Relaxed surfaces of HfAg (P4/nmm)

Miller indices refer to the conventional cell with roughly a = 3.4 Å, c = 6.6 Å. A slab's termination, or an adsorbate's site, needn't be the most stable one. Unless it was free, the lattice is the bulk crystal's, which may come from another functional.

A (001) slab with O added as an adsorbate (16 Ag, 16 Hf and 1 O atoms), relaxed in r2SCAN with the first 24 atoms held:
33
Lattice="6.8467 0 0 0 6.8467 0 0 0 26.6738" pbc="T T F"
Ag 2.568 2.568 6.177
Ag 5.991 2.568 6.177
Ag 2.568 5.991 6.177
Ag 5.991 5.991 6.177
Hf 0.856 0.856 7.837
Hf 4.279 0.856 7.837
Hf 0.856 4.279 7.837
Hf 4.279 4.279 7.837
Hf 2.568 2.568 9.72
Hf 5.991 2.568 9.72
Hf 2.568 5.991 9.72
Hf 5.991 5.991 9.72
Ag 0.856 0.856 11.339
Ag 4.279 0.856 11.339
Ag 0.856 4.279 11.339
Ag 4.279 4.279 11.339
Ag 2.568 2.568 12.835
Ag 5.991 2.568 12.835
Ag 2.568 5.991 12.835
Ag 5.991 5.991 12.835
Hf 0.856 0.856 14.454
Hf 4.279 0.856 14.454
Hf 0.856 4.279 14.454
Hf 4.279 4.279 14.454
Hf 5.991 2.539 16.291
Hf 5.991 6.02 16.291
Hf 2.568 2.449 16.492
Hf 2.568 6.11 16.492
O 2.568 0.856 17.784
Ag 0.755 4.279 17.988
Ag 4.38 4.279 17.988
Ag 0.433 0.856 18.301
Ag 4.703 0.856 18.301

A (001) slab with O added as an adsorbate (16 Ag, 16 Hf and 1 O atoms), relaxed in r2SCAN with the first 24 atoms held:
33
Lattice="6.8467 0 0 0 6.8467 0 0 0 26.6738" pbc="T T F"
Ag 2.568 2.568 6.177
Ag 5.991 2.568 6.177
Ag 2.568 5.991 6.177
Ag 5.991 5.991 6.177
Hf 0.856 0.856 7.837
Hf 4.279 0.856 7.837
Hf 0.856 4.279 7.837
Hf 4.279 4.279 7.837
Hf 2.568 2.568 9.72
Hf 5.991 2.568 9.72
Hf 2.568 5.991 9.72
Hf 5.991 5.991 9.72
Ag 0.856 0.856 11.339
Ag 4.279 0.856 11.339
Ag 0.856 4.279 11.339
Ag 4.279 4.279 11.339
Ag 2.568 2.568 12.835
Ag 5.991 2.568 12.835
Ag 2.568 5.991 12.835
Ag 5.991 5.991 12.835
Hf 0.856 0.856 14.454
Hf 4.279 0.856 14.454
Hf 0.856 4.279 14.454
Hf 4.279 4.279 14.454
Hf 5.991 2.568 16.297
Hf 2.568 5.991 16.297
Hf 5.991 5.991 16.334
Hf 2.568 2.567 16.452
Ag 0.764 0.765 18.029
Ag 4.371 0.765 18.029
Ag 0.765 4.371 18.029
Ag 4.37 4.371 18.029
O 2.568 2.577 18.362

A (001) slab (16 Ag and 16 Hf atoms), relaxed in r2SCAN with the first 24 atoms held:
32
Lattice="6.8467 0 0 0 6.8467 0 0 0 26.6738" pbc="T T F"
Ag 2.568 2.568 6.177
Ag 5.991 2.568 6.177
Ag 2.568 5.991 6.177
Ag 5.991 5.991 6.177
Hf 0.856 0.856 7.837
Hf 4.279 0.856 7.837
Hf 0.856 4.279 7.837
Hf 4.279 4.279 7.837
Hf 2.568 2.568 9.72
Hf 5.991 2.568 9.72
Hf 2.568 5.991 9.72
Hf 5.991 5.991 9.72
Ag 0.856 0.856 11.339
Ag 4.279 0.856 11.339
Ag 0.856 4.279 11.339
Ag 4.279 4.279 11.339
Ag 2.568 2.568 12.835
Ag 5.991 2.568 12.835
Ag 2.568 5.991 12.835
Ag 5.991 5.991 12.835
Hf 0.856 0.856 14.454
Hf 4.279 0.856 14.454
Hf 0.856 4.279 14.454
Hf 4.279 4.279 14.454
Hf 2.568 2.567 16.336
Hf 5.991 2.568 16.334
Hf 2.568 5.991 16.336
Hf 5.991 5.99 16.334
Ag 0.846 0.856 18.003
Ag 4.289 0.856 18.003
Ag 0.859 4.279 18.001
Ag 4.276 4.279 18.001

A (001) slab with OH added as an adsorbate (16 Ag, 1 H, 16 Hf and 1 O atoms), relaxed in r2SCAN with the first 24 atoms held:
34
Lattice="6.8467 0 0 0 6.8467 0 0 0 26.6738" pbc="T T F"
Ag 2.568 2.568 6.177
Ag 5.991 2.568 6.177
Ag 2.568 5.991 6.177
Ag 5.991 5.991 6.177
Hf 0.856 0.856 7.837
Hf 4.279 0.856 7.837
Hf 0.856 4.279 7.837
Hf 4.279 4.279 7.837
Hf 2.568 2.568 9.72
Hf 5.991 2.568 9.72
Hf 2.568 5.991 9.72
Hf 5.991 5.991 9.72
Ag 0.856 0.856 11.339
Ag 4.279 0.856 11.339
Ag 0.856 4.279 11.339
Ag 4.279 4.279 11.339
Ag 2.568 2.568 12.835
Ag 5.991 2.568 12.835
Ag 2.568 5.991 12.835
Ag 5.991 5.991 12.835
Hf 0.856 0.856 14.454
Hf 4.279 0.856 14.454
Hf 0.856 4.279 14.454
Hf 4.279 4.279 14.454
Hf 5.991 2.566 16.298
Hf 2.568 6.015 16.301
Hf 5.991 5.994 16.276
Hf 2.568 2.532 16.467
Ag 0.696 0.683 18.011
Ag 4.44 0.683 18.012
Ag 0.686 4.438 18.001
Ag 4.452 4.439 18.002
O 2.571 2.928 18.529
H 2.57 2.41 19.341
